Relaxed structures from a DFT study of Mo(NtBu)2(NMe2)2 adsorbed on bare W(110)

They can include metastable forms and reference structures, such as a clean host or a free molecule. Learned potentials proposed many of the starting structures, and made any amorphous part.

A slab (C12H30MoN4W84), relaxed in vdW-DF2 with the first 42 atoms held:
131
Lattice="13.2824 0 0 -6.1456 11.7751 0 0 0 31.8246" pbc="T T F"
W 3.965 0.28 5.133
W 11.894 0.841 5.133
W 6.543 1.401 5.133
W 1.19 1.963 5.133
W 9.119 2.523 5.133
W 3.767 3.084 5.133
W -1.586 3.644 5.133
W 6.343 4.205 5.133
W 0.992 4.766 5.133
W 8.921 5.327 5.133
W 3.568 5.888 5.133
W -1.784 6.448 5.133
W 6.145 7.009 5.133
W 0.792 7.57 5.133
W 8.723 8.131 5.133
W 3.37 8.691 5.133
W -1.982 9.252 5.133
W 5.947 9.812 5.133
W 0.594 10.373 5.133
W -4.758 10.934 5.133
W 3.172 11.495 5.133
W 0 0 7.427
W 7.929 0.56 7.427
W 2.577 1.121 7.427
W 10.507 1.683 7.427
W 5.155 2.243 7.427
W -0.198 2.804 7.427
W 7.731 3.364 7.427
W 2.379 3.925 7.427
W 10.309 4.486 7.427
W 4.956 5.047 7.427
W -0.396 5.607 7.427
W 7.533 6.168 7.427
W 2.181 6.728 7.427
W -3.172 7.29 7.427
W 4.758 7.85 7.427
W -0.594 8.411 7.427
W 7.335 8.972 7.427
W 1.982 9.532 7.427
W -3.37 10.094 7.427
W 4.559 10.654 7.427
W -0.792 11.215 7.427
W 3.963 0.28 9.708
W 11.917 0.862 9.732
W 6.544 1.406 9.726
W 9.116 2.527 9.719
W -1.599 3.645 9.696
W 6.337 4.215 9.724
W 0.978 4.75 9.718
W 8.913 5.331 9.726
W 3.547 5.855 9.749
W -1.789 6.447 9.717
W 6.139 7.01 9.714
W 0.798 7.573 9.714
W 8.717 8.13 9.718
W 3.373 8.69 9.712
W -1.981 9.242 9.715
W 5.968 9.843 9.734
W 0.6 10.373 9.714
W 3.176 11.497 9.718
W 1.199 1.968 9.807
W 3.745 3.051 9.755
W -4.739 10.973 9.755
W 7.928 0.558 11.929
W 10.5 1.704 11.907
W 5.171 2.245 11.902
W 7.741 3.377 11.945
W 10.315 4.478 11.928
W 4.982 5.07 11.932
W -0.413 5.604 11.887
W 2.168 6.775 11.917
W -3.172 7.267 11.941
W 4.768 7.87 11.913
W -0.584 8.408 11.919
W 7.35 8.938 11.906
W 1.975 9.544 11.946
W -3.353 10.054 11.901
W 4.516 10.655 11.9
W -0.773 11.198 11.899
W -0.18 2.789 12.029
W 7.552 6.157 11.952
W 2.653 1.039 12.236
W 7.072 11.759 12.239
W 2.35 4.006 12.324
N 2.679 1.078 14.263
N 2.362 4.187 14.342
N 6.773 11.475 14.294
Mo 1.26 2.502 14.369
H 4.529 5.942 14.374
H 2.217 6.991 14.378
H -1.254 10.97 14.418
H 5.389 1.627 14.591
H 11.215 0.931 14.67
H -4.823 10.244 14.699
H 4.73 10.958 14.714
H -0.895 4.789 14.77
H 6.898 9.426 14.9
H -2.76 10.281 15.037
C 7.438 10.379 15.039
C 5.472 11.737 14.963
C -1.982 11.021 15.234
C 4.294 5.471 15.334
H 0.9 6.277 15.326
C 1.974 6.459 15.309
C 3.595 0.671 15.408
H 4.915 4.582 15.442
C 2.783 5.146 15.439
C 4.785 1.656 15.504
H 11.133 3.865 15.604
C -1.095 4.177 15.648
H 4.438 2.674 15.654
N -0.202 3.008 15.694
H 4.579 6.185 16.113
H 2.229 7.145 16.123
H 7.445 10.59 16.117
H -1.452 10.724 16.145
H 5.59 11.72 16.052
H 5.44 1.382 16.337
H -0.966 4.802 16.545
C 2.814 0.701 16.75
H -4.129 11.733 16.755
H 0.114 1.318 16.943
H 2.381 1.682 16.94
C -0.426 2.263 16.943
C 2.519 4.573 16.858
H 3.074 3.651 17.027
H 1.461 4.381 17.018
H 11.789 2.048 17.081
H 3.492 0.475 17.577
H 2.852 5.299 17.604
H -0.093 2.847 17.815
